Relaxed point defects in SbRbOF4 (P21/m)

Each is one defect in a periodic cell, named by the atoms that it adds and removes. Nearby atoms may have rearranged, and its site needn't be the most stable one. Unless it was free, the lattice is the bulk crystal's, which may come from another functional.

Sb in place of one O atom (F32O7Rb8Sb9, charge -1), loosely relaxed in r2SCAN+rVV10:
56
Lattice="-5.6164 -7.2748 5.279 5.6164 -7.2748 -5.279 5.5806 -7.2748 5.3399" pbc="T T T"
F 4.561 -8.124 -3.75
Rb 2.65 -9.039 -2.065
F 6.593 -11.282 -1.68
F 3.973 -11.312 -0.872
F 4.023 -6.837 -0.906
O 5.465 -9.069 -0.676
Sb 5.653 -10.892 -0.072
O 5.828 -12.731 0.55
F 1.788 -10.07 0.562
O 0.087 -5.456 0.716
F 7.31 -14.96 0.803
F 7.306 -10.504 0.805
F 1.635 -7.554 0.858
F 1.638 -3.36 0.856
F -1.041 -10.061 1.536
F 4.767 -15.005 1.568
F 4.764 -10.456 1.567
F 4.527 -7.691 1.566
Sb 0.313 -12.728 1.716
F -1.001 -7.576 1.709
F -0.996 -3.334 1.711
Rb 2.94 -5.455 2.216
Rb 8.209 -12.733 2.251
Rb 3.588 -12.732 2.359
Rb 2.69 -16.319 3.049
Rb 2.692 -9.143 3.05
Rb -2.964 -9.151 3.213
F 6.458 -18.454 3.578
F 0.979 -6.904 3.6
F 6.375 -14.054 3.755
F 6.376 -11.406 3.754
F 1.136 -14.174 3.852
F 1.138 -11.288 3.855
F 3.866 -18.446 4.345
F 3.875 -7.011 4.341
F -1.593 -11.349 4.373
F -1.64 -6.874 4.406
O 5.332 -16.241 4.583
F 3.779 -14.123 4.638
F 3.781 -11.336 4.638
O 5.338 -9.22 4.585
O -0.151 -9.119 4.604
Sb 0.039 -7.295 5.208
Sb 5.566 -18.037 5.289
Sb -0.002 -14.557 5.341
Sb -0.001 -10.905 5.343
Sb 5.568 -7.423 5.292
Sb 5.498 -14.525 5.407
Sb 5.5 -10.937 5.408
F -3.828 -8.115 5.85
O 0.155 -12.732 5.983
F 1.581 -15.016 6.303
F 1.584 -10.449 6.304
F -1.088 -10.496 6.846
Rb 2.773 -12.731 7.554
F 0.853 -14.282 8.864

Sb in place of one O atom (F32O7Rb8Sb9, charge +2, atomic moments summing to 0.8 μB), loosely relaxed in r2SCAN+rVV10:
56
Lattice="-5.6164 -7.2748 5.279 5.6164 -7.2748 -5.279 5.5806 -7.2748 5.3399" pbc="T T T"
F 4.662 -7.36 -3.597
Rb 2.682 -8.975 -2.16
F 6.519 -11.254 -1.755
F 4.344 -6.715 -1.118
F 3.897 -11.199 -0.911
O 5.491 -9.008 -0.686
Sb 5.608 -10.882 -0.132
Sb -0.022 -7.255 0.074
Sb -0.015 -3.574 0.07
O 5.718 -12.729 0.478
F 7.291 -10.534 0.71
F 1.742 -7.644 0.698
O 0.119 -5.418 0.697
F 7.247 -14.933 0.794
F 1.73 -3.181 0.753
F 1.503 -11.058 1.122
F 4.667 -15.005 1.522
F 1.625 -14.01 1.478
F 4.762 -10.391 1.515
F 4.322 -7.69 1.473
F -1.146 -10.696 1.556
F -0.834 -7.765 1.713
F -0.842 -3.048 1.698
Rb 2.767 -5.42 2.075
Rb 8.03 -12.704 2.171
Sb 0.15 -13.094 2.405
Rb 3.723 -12.64 2.5
Rb 2.53 -9.213 2.978
Rb 2.718 -16.345 3.087
Rb -2.884 -9.235 3.103
F 0.899 -6.925 3.565
F 6.639 -18.598 3.7
F 6.299 -14.114 3.697
F 6.325 -11.365 3.725
F 1.209 -14.091 3.878
F 1.122 -11.453 3.878
F 3.683 -7.042 4.122
F 3.844 -18.627 4.277
F -1.519 -11.426 4.388
F -1.738 -6.991 4.372
O -0.124 -9.182 4.619
O 5.515 -9.079 4.635
O 5.463 -16.362 4.739
F 3.819 -14.208 4.698
F 3.804 -11.163 4.731
Sb 5.492 -18.195 5.221
Sb -0.029 -7.315 5.176
Sb 0.023 -10.929 5.425
Sb 0.059 -14.596 5.494
O 0.21 -12.77 6.067
F 1.765 -15.086 6.151
F 1.629 -10.49 6.33
F -1.045 -10.548 6.94
Rb 2.986 -12.719 7.473
F 0.756 -14.382 8.254
Sb -0.108 -14.444 9.992

Sb in place of one Rb atom (F32O8Rb7Sb9, charge +2), loosely relaxed in r2SCAN+rVV10:
56
Lattice="-5.6164 -7.2748 5.279 5.6164 -7.2748 -5.279 5.5806 -7.2748 5.3399" pbc="T T T"
Sb 5.659 -7.337 -5.202
F 4.733 -7.663 -3.581
Rb 2.69 -9.094 -2.22
F 6.533 -11.291 -1.579
F 3.896 -11.279 -0.907
F 3.996 -6.82 -0.929
O 5.428 -9.059 -0.679
Sb 5.534 -10.916 0.007
Sb 5.581 -7.287 0.014
Sb 0.042 -10.854 0.076
O 5.704 -12.73 0.649
O 0.154 -5.456 0.66
F 7.171 -14.991 0.903
O 0.363 -12.732 0.89
F 7.183 -10.478 0.885
F 1.625 -7.721 0.901
F 1.626 -3.194 0.897
F 1.731 -14.788 1.095
F 1.736 -10.681 1.092
F -1.034 -7.708 1.505
F -1.036 -3.205 1.5
F 4.508 -14.98 1.558
F 4.525 -10.473 1.564
F -0.878 -10.526 1.7
F 4.663 -7.579 1.651
Rb 8.361 -12.731 2.127
Sb 1.972 -12.731 2.202
Rb 2.799 -5.455 2.209
Rb -2.926 -9.097 3.057
Rb 2.773 -8.989 3.249
Rb 2.771 -16.476 3.25
F 1.018 -14.048 3.514
F 1.02 -11.412 3.51
F 0.932 -6.897 3.713
F 6.611 -14.162 3.754
F 6.611 -11.302 3.75
F 6.641 -18.668 3.919
F -1.617 -11.367 4.348
F 3.971 -11.312 4.35
F 3.971 -14.154 4.355
F -1.713 -6.904 4.361
F 4.006 -18.711 4.628
O -0.191 -9.127 4.601
F 4.008 -6.75 4.627
O 5.497 -16.385 4.692
O 5.494 -9.079 4.689
Sb 5.589 -14.526 5.316
Sb -0.034 -10.898 5.293
Sb 5.59 -10.937 5.313
Sb -0.083 -7.271 5.289
O 0.288 -12.73 5.795
F 1.683 -14.935 6.026
F 1.689 -10.528 6.017
F -0.948 -10.605 6.932
Rb 2.903 -12.73 7.453
F 1.028 -14.072 9.202

Sb in place of one Rb atom (F32O8Rb7Sb9, charge +1, atomic moments summing to 0.8 μB), loosely relaxed in r2SCAN+rVV10:
56
Lattice="-5.6164 -7.2748 5.279 5.6164 -7.2748 -5.279 5.5806 -7.2748 5.3399" pbc="T T T"
Sb 5.652 -7.338 -5.221
F 4.712 -7.683 -3.59
Rb 2.697 -9.094 -2.206
F 6.544 -11.315 -1.577
F 3.892 -11.309 -0.906
F 3.962 -6.837 -0.906
O 5.419 -9.09 -0.678
Sb 5.534 -10.925 0.01
Sb 5.586 -7.301 0.03
Sb 0.037 -10.852 0.057
O 5.722 -12.73 0.661
O 0.168 -5.456 0.664
F 7.181 -14.974 0.91
O 0.365 -12.732 0.872
F 7.19 -10.492 0.895
F 1.627 -7.72 0.903
F 1.627 -3.194 0.899
F 1.746 -14.813 1.078
F 1.751 -10.657 1.077
F -1.025 -7.696 1.516
F -1.027 -3.217 1.511
F 4.514 -14.959 1.574
F 4.526 -10.497 1.579
F -0.899 -10.506 1.69
F 4.65 -7.624 1.673
Rb 8.402 -12.73 2.138
Sb 1.999 -12.733 2.17
Rb 2.838 -5.454 2.189
Rb -2.919 -9.096 3.073
Rb 2.747 -16.455 3.26
Rb 2.748 -9.011 3.258
F 1.036 -14.039 3.491
F 1.036 -11.425 3.489
F 6.615 -11.317 3.749
F 0.941 -6.873 3.712
F 6.615 -14.145 3.752
F 6.635 -18.648 3.87
F 3.967 -14.134 4.367
F -1.653 -11.348 4.373
F 3.967 -11.332 4.362
F -1.717 -6.874 4.365
F 3.98 -18.697 4.603
O -0.197 -9.096 4.602
F 3.98 -6.763 4.603
O 5.486 -16.367 4.677
O 5.482 -9.096 4.674
Sb 5.591 -14.522 5.315
Sb -0.029 -10.885 5.309
Sb 5.59 -10.941 5.311
Sb -0.082 -7.261 5.291
O 0.275 -12.73 5.826
F 1.709 -14.982 6.059
F 1.714 -10.482 6.053
F -0.962 -10.561 6.954
Rb 2.883 -12.73 7.434
F 1.021 -14.09 9.153

One Rb vacancy (F80O20Rb19Sb20, charge -1), relaxed in r2SCAN+rVV10:
139
Lattice="-5.5627 7.2748 -10.6494 -5.5627 -7.2748 -10.6494 -11.215 7.2748 5.2485" pbc="T T T"
Rb -13.805 1.819 -19.145
F -10.216 0.421 -17.574
F -15.769 3.235 -17.61
F -12.833 0.413 -16.845
F -12.831 3.226 -16.848
Sb -11.161 0.008 -15.986
Sb -16.76 3.638 -16.018
Sb -11.159 3.626 -15.986
O -11.021 1.817 -15.3
F -20.688 6.88 -15.219
F -9.515 -0.415 -15.092
F -15.108 4.036 -15.124
F -9.513 4.045 -15.091
F -12.146 -0.407 -14.39
F -17.747 4.03 -14.426
F -12.144 4.044 -14.391
F -17.694 6.923 -14.433
Rb -13.865 1.818 -13.853
Rb -8.246 1.817 -13.859
Rb -19.641 5.628 -12.952
Rb -14.054 5.462 -12.866
Rb -8.441 -1.808 -12.842
Rb -8.441 5.444 -12.843
F -10.174 0.397 -12.278
F -15.776 3.243 -12.317
F -10.173 3.239 -12.278
F -15.731 7.666 -12.275
F -7.227 -4.01 -11.566
F -12.81 0.416 -11.575
F -12.809 3.224 -11.576
F -18.421 3.252 -11.622
F -12.805 7.692 -11.574
F -7.213 0.421 -11.545
F -7.212 3.217 -11.548
F -18.392 7.708 -11.539
O -16.912 5.464 -11.358
O -11.329 -1.819 -11.331
O -11.328 5.457 -11.331
Sb -11.161 0.001 -10.688
Sb -16.772 3.645 -10.73
Sb -11.16 3.637 -10.687
Sb -16.744 7.281 -10.698
Sb -11.16 7.275 -10.683
O -16.617 1.818 -10.096
O -5.522 -5.456 -10.02
O -10.993 1.819 -10.041
O -5.394 1.818 -10.014
O -16.536 9.093 -10.037
O -10.99 9.094 -10.037
F -9.512 -3.226 -9.792
F -9.511 -0.415 -9.804
F -15.119 4.034 -9.833
F -9.51 4.051 -9.804
F -15.095 6.844 -9.81
F -9.513 6.862 -9.793
F -6.556 -3.212 -9.075
F -12.153 -0.394 -9.101
F -6.556 -0.381 -9.064
F -17.758 4.03 -9.135
F -12.15 4.034 -9.099
F -6.559 4.019 -9.064
F -17.713 6.875 -9.094
F -12.149 6.879 -9.094
F -6.559 6.851 -9.075
F -17.715 11.312 -9.099
Rb -13.891 1.818 -8.529
Rb -8.286 1.817 -8.496
Rb -13.873 9.093 -8.533
Rb -8.454 -1.833 -7.516
Rb -14.07 5.435 -7.53
Rb -8.454 5.469 -7.516
F -10.158 0.326 -6.983
F -15.822 0.401 -7.021
F -15.823 3.232 -7.024
F -10.158 3.306 -6.986
F -15.783 7.67 -6.996
F -10.206 7.672 -6.961
F -15.781 10.517 -6.994
F -4.652 -4.067 -6.924
F -4.577 0.363 -6.943
F -4.579 3.271 -6.943
F -12.778 0.425 -6.321
F -12.775 3.212 -6.33
F -12.845 7.692 -6.26
F -12.845 10.495 -6.26
F -7.218 0.414 -6.24
F -7.22 3.221 -6.24
O -16.952 5.461 -6.058
O -16.952 12.725 -6.056
O -11.368 -1.825 -6.011
O -5.764 -1.825 -5.979
O -11.37 5.46 -6.013
O -5.768 5.459 -5.977
Sb -11.169 0.007 -5.377
Sb -5.57 -0.008 -5.352
Sb -16.781 3.631 -5.411
Sb -11.169 3.628 -5.381
Sb -5.572 3.642 -5.351
Sb -16.778 7.272 -5.409
Sb -11.196 7.271 -5.37
Sb -16.778 10.913 -5.408
O -10.858 1.818 -4.807
O -5.394 1.817 -4.72
O -11.032 9.092 -4.724
F -15.124 4.033 -4.574
F -9.519 -0.452 -4.497
F -9.52 4.089 -4.499
F -15.134 6.861 -4.513
F -9.544 6.871 -4.479
F -15.135 11.325 -4.51
F -3.927 -0.416 -4.449
F -3.93 4.049 -4.447
F -6.559 -0.378 -3.753
F -12.135 3.99 -3.791
F -6.561 4.014 -3.752
F -12.183 6.882 -3.777
Rb -8.311 1.819 -3.222
Rb -2.688 1.818 -3.161
Rb -13.905 9.093 -3.214
Rb -14.079 5.283 -2.306
Rb -8.492 5.449 -2.217
F -10.213 7.667 -1.668
F -4.608 0.393 -1.623
F -10.168 3.242 -1.63
F -4.609 3.243 -1.623
F -12.86 7.662 -0.972
F -1.664 0.373 -0.916
F -12.828 3.203 -0.898
F -7.243 3.223 -0.923
O -11.35 5.448 -0.711
Sb -11.182 3.629 -0.053
Sb -11.21 7.267 -0.081
Sb -0.004 0.006 -0.009
Sb -5.597 3.637 -0.033
F -9.534 4.065 0.839
F -9.557 6.875 0.815
F -12.196 6.883 1.514
F -6.584 4.034 1.558
Rb -8.507 5.476 3.121

O in place of one F atom (F79O21Rb20Sb20, charge -1), loosely relaxed in r2SCAN+rVV10:
140
Lattice="-5.5627 7.2748 -10.6494 -5.5627 -7.2748 -10.6494 -11.215 7.2748 5.2485" pbc="T T T"
Rb -13.824 1.821 -19.169
F -10.147 0.388 -17.571
F -15.74 3.252 -17.628
F -12.778 0.418 -16.873
F -12.788 3.22 -16.863
Sb -11.135 -0.001 -15.977
Sb -16.723 3.639 -16.032
Sb -11.137 3.635 -15.977
O -10.971 1.817 -15.33
F -20.699 6.869 -15.176
F -9.489 -0.414 -15.086
F -9.492 4.037 -15.08
F -15.077 4.069 -15.141
F -12.129 -0.392 -14.388
F -17.71 4.032 -14.44
F -12.128 4.031 -14.385
F -17.722 6.883 -14.448
Rb -13.853 1.827 -13.849
Rb -8.211 1.798 -13.732
Rb -19.65 5.441 -12.917
Rb -14.053 5.459 -12.855
Rb -8.401 -1.8 -12.761
Rb -8.457 5.456 -12.827
F -10.194 0.398 -12.263
F -15.763 3.245 -12.308
F -10.195 3.242 -12.257
F -15.778 7.67 -12.324
F -12.827 0.422 -11.567
F -18.406 3.22 -11.623
F -12.828 3.228 -11.559
F -18.413 7.691 -11.633
F -12.826 7.696 -11.566
F -7.262 -4.124 -11.531
F -7.134 0.394 -11.47
F -7.247 3.276 -11.541
O -16.932 5.456 -11.383
O -11.357 -1.815 -11.321
O -11.348 5.46 -11.321
Sb -5.594 -3.648 -10.683
Sb -11.182 0.004 -10.673
Sb -16.767 3.641 -10.725
Sb -11.181 3.644 -10.665
Sb -16.771 7.276 -10.733
Sb -11.181 7.278 -10.671
Sb -5.576 3.638 -10.649
O -16.596 1.821 -10.081
O -16.607 9.097 -10.095
O -5.429 -5.472 -10.023
O -11.017 1.822 -10.024
O -5.432 1.865 -9.986
O -11.009 9.098 -10.031
F -15.122 6.858 -9.852
F -9.532 -3.221 -9.791
F -9.541 -0.417 -9.784
F -15.126 4.059 -9.825
F -9.534 4.058 -9.779
F -9.53 6.862 -9.788
F -17.783 6.871 -9.167
F -6.553 -3.286 -9.054
F -12.177 -0.392 -9.087
F -6.592 -0.406 -9.069
F -17.767 4.032 -9.141
F -12.172 4.046 -9.079
F -6.56 4.102 -9.06
F -12.171 6.883 -9.085
F -6.56 6.883 -9.059
F -17.761 11.314 -9.144
Rb -8.206 1.806 -8.559
Rb -13.898 1.832 -8.529
Rb -13.929 9.084 -8.505
Rb -8.428 -1.814 -7.547
Rb -8.453 5.451 -7.521
Rb -14.142 5.503 -7.424
F -15.918 7.7 -7.114
F -15.804 0.378 -7.012
F -10.178 0.393 -6.978
F -15.827 3.182 -7.028
F -10.172 3.231 -6.975
F -10.127 7.668 -6.964
F -15.808 10.552 -7.013
F -4.592 -4.036 -6.92
F -4.6 0.41 -6.9
F -4.591 3.241 -6.915
F -12.82 0.415 -6.273
F -12.81 3.227 -6.279
F -12.739 7.727 -6.315
F -12.812 10.504 -6.266
F -7.242 0.417 -6.199
F -7.226 3.223 -6.223
O -17.032 5.4 -6.096
O -16.96 12.734 -6.061
O -11.338 -1.817 -6.029
O -5.755 -1.82 -5.966
O -11.312 5.46 -6.031
O -5.749 5.456 -5.972
Sb -11.168 0.002 -5.389
Sb -11.164 3.639 -5.39
Sb -16.648 7.233 -5.357
Sb -11.135 7.28 -5.383
Sb -5.587 0.001 -5.324
Sb -5.581 3.636 -5.327
O -10.998 1.819 -4.741
O -5.424 1.821 -4.67
O -10.959 9.102 -4.738
F -15.134 3.95 -4.554
O -15.014 6.825 -4.611
F -9.523 -0.414 -4.49
F -9.516 4.045 -4.492
F -9.478 6.862 -4.505
F -15.127 11.376 -4.54
F -3.943 -0.416 -4.429
F -3.938 4.055 -4.432
F -12.15 4.03 -3.798
F -12.077 6.886 -3.773
F -6.574 -0.395 -3.731
F -6.578 4.039 -3.742
Rb -13.945 9.056 -3.313
Rb -13.906 1.818 -3.244
Rb -8.297 1.82 -3.2
Rb -2.699 1.821 -3.159
Rb -14.139 5.488 -2.376
Rb -8.496 5.46 -2.211
F -10.219 3.244 -1.675
F -10.2 7.676 -1.661
F -4.63 0.398 -1.614
F -4.634 3.248 -1.621
F -12.86 3.239 -0.98
F -12.852 7.692 -0.971
F -1.676 0.389 -0.904
F -7.265 3.226 -0.921
O -11.364 5.462 -0.733
Sb -11.214 3.643 -0.087
Sb -11.207 7.279 -0.081
Sb -0.018 -0.006 -0.014
Sb -5.618 3.642 -0.028
F -9.563 4.052 0.803
F -9.561 6.861 0.814
F -12.196 6.882 1.509
F -6.607 4.033 1.563
Rb -8.525 5.451 3.108
